Relaxed crystal structures

Zn2PtO4 (Imma), relaxed in HSE06:
{"group": "Imma", "cell": {"a": 5.901, "b": 6.106, "c": 8.687}, "sites": [["Pt", "4a", 0, 0, 0], ["Zn", "4d", 0.25, 0.25, 0.75], ["Zn", "4e", 0, 0.25, 0.352], ["O", "8h", 0, -0.0177, 0.2306], ["O", "8i", 0.2237, 0.25, 0.0014]]}

Zn6PtO8 (Fm-3m), relaxed in HSE06:
{"group": "Fm-3m", "cell": {"a": 8.578}, "sites": [["Pt", "4a", 0, 0, 0], ["Zn", "24d", 0, 0.25, 0.25], ["O", "8c", 0.25, 0.25, 0.25], ["O", "24e", 0.2329, 0, 0]]}

Zn6PdO8 (Fm-3m), relaxed in HSE06:
{"group": "Fm-3m", "cell": {"a": 8.551}, "sites": [["Pd", "4a", 0, 0, 0], ["Zn", "24d", 0, 0.25, 0.25], ["O", "8c", 0.25, 0.25, 0.25], ["O", "24e", 0.2313, 0, 0]]}

Zn4PdO6 (C2/m), relaxed in HSE06:
{"group": "C2/m", "cell": {"a": 5.448, "b": 8.851, "c": 5.252, "beta": 110.88}, "sites": [["Pd", "2a", 0, 0, 0], ["Zn", "4g", 0, 0.3409, 0], ["Zn", "4h", 0, 0.1737, 0.5], ["O", "4i", 0.2346, 0, 0.7872], ["O", "8j", 0.1986, 0.1693, 0.2416]]}

Zn2PdO4 (Cmmm), relaxed in HSE06:
{"group": "Cmmm", "cell": {"a": 6.039, "b": 8.624, "c": 3.006}, "sites": [["Pd", "2a", 0, 0, 0], ["Zn", "4f", 0.25, 0.25, 0.5], ["O", "4h", 0.2142, 0, 0.5], ["O", "4i", 0, 0.2295, 0]]}

Zn10Pd3O16 (Pmmm), relaxed in HSE06:
{"group": "Pmmm", "cell": {"a": 6.043, "b": 6.053, "c": 8.555}, "sites": [["Pd", "1a", 0, 0, 0], ["Pd", "1e", 0, 0.5, 0], ["Pd", "1h", 0.5, 0.5, 0.5], ["Zn", "1g", 0, 0.5, 0.5], ["Zn", "1d", 0.5, 0, 0.5], ["Zn", "8A", 0.2593, 0.2424, 0.2477], ["O", "4y", 0.2127, 0.2501, 0], ["O", "4z", 0.2603, 0.2774, 0.5], ["O", "2q", 0, 0, 0.2307], ["O", "2r", 0, 0.5, 0.2336], ["O", "2s", 0.5, 0, 0.2687], ["O", "2t", 0.5, 0.5, 0.2684]]}

Zn10Pt3O16 (Pmmm), relaxed in HSE06:
{"group": "Pmmm", "cell": {"a": 6.063, "b": 6.114, "c": 8.582}, "sites": [["Pt", "1a", 0, 0, 0], ["Pt", "1e", 0, 0.5, 0], ["Pt", "1h", 0.5, 0.5, 0.5], ["Zn", "1g", 0, 0.5, 0.5], ["Zn", "1d", 0.5, 0, 0.5], ["Zn", "8A", 0.2594, 0.2418, 0.2487], ["O", "4y", 0.2132, 0.25, 0], ["O", "4z", 0.2584, 0.2776, 0.5], ["O", "2q", 0, 0, 0.2325], ["O", "2r", 0, 0.5, 0.2346], ["O", "2s", 0.5, 0, 0.2704], ["O", "2t", 0.5, 0.5, 0.2667]]}

Zn10PdO12 (C2/m), relaxed in HSE06:
{"group": "C2/m", "cell": {"a": 8.575, "b": 8.599, "c": 6.72, "beta": 108.58}, "sites": [["Pd", "2a", 0, 0, 0], ["Zn", "4e", 0.25, 0.25, 0], ["Zn", "4i", 0.3436, 0, 0.3253], ["Zn", "4i", 0.8226, 0, 0.3251], ["Zn", "8j", 0.0835, 0.2579, 0.3318], ["O", "4i", 0.2327, 0, 0.009], ["O", "4g", 0, 0.23, 0], ["O", "4i", 0.0706, 0, 0.314], ["O", "4i", 0.5953, 0, 0.3595], ["O", "8j", 0.3327, 0.2551, 0.3306]]}

Zn6SnO8 (Fm-3m), relaxed in r2SCAN:
{"group": "Fm-3m", "cell": {"a": 8.612}, "sites": [["Sn", "4a", 0, 0, 0], ["Zn", "24d", 0, 0.25, 0.25], ["O", "8c", 0.25, 0.25, 0.25], ["O", "24e", 0.2378, 0, 0]]}

Zn4PtO6 (Immm), relaxed in HSE06:
{"group": "Immm", "cell": {"a": 6.064, "b": 6.104, "c": 25.723}, "sites": [["Pt", "2a", 0, 0, 0], ["Pt", "2d", 0.5, 0, 0.5], ["Pt", "4i", 0, 0, 0.3335], ["Zn", "4j", 0.5, 0, 0.168], ["Zn", "4j", 0.5, 0, 0.3325], ["Zn", "16o", 0.2601, 0.2411, 0.0828], ["Zn", "8k", 0.25, 0.25, 0.25], ["O", "8n", 0.2135, 0.25, 0], ["O", "16o", 0.2609, 0.2746, 0.1667], ["O", "4i", 0, 0, 0.0776], ["O", "4j", 0.5, 0, 0.4216], ["O", "4j", 0.5, 0, 0.0904], ["O", "4i", 0, 0, 0.4113], ["O", "4i", 0, 0, 0.2558], ["O", "4j", 0.5, 0, 0.2473]]}

Zn6PtO8 (C2/m), relaxed in HSE06:
{"group": "C2/m", "cell": {"a": 23.537, "b": 3.195, "c": 4.846, "beta": 98.71}, "sites": [["Pt", "2a", 0, 0, 0], ["Zn", "4i", 0.5723, 0, 0.4977], ["Zn", "4i", 0.1439, 0, 0.0327], ["Zn", "4i", 0.706, 0, 0.5776], ["O", "4i", 0.0767, 0, 0.2508], ["O", "4i", 0.5175, 0, 0.7747], ["O", "4i", 0.6431, 0, 0.79], ["O", "4i", 0.2076, 0, 0.3369]]}

Zn6PtO8 (Pnnm), relaxed in HSE06:
{"group": "Pnnm", "cell": {"a": 4.783, "b": 22.902, "c": 3.17}, "sites": [["Pt", "2a", 0, 0, 0], ["Zn", "4g", 0.9466, 0.4251, 0], ["Zn", "4g", 0.9278, 0.1462, 0], ["Zn", "4g", 0.9288, 0.2844, 0], ["O", "4g", 0.1926, 0.0783, 0], ["O", "4g", 0.2599, 0.4816, 0], ["O", "4g", 0.1805, 0.353, 0], ["O", "4g", 0.1791, 0.2151, 0]]}
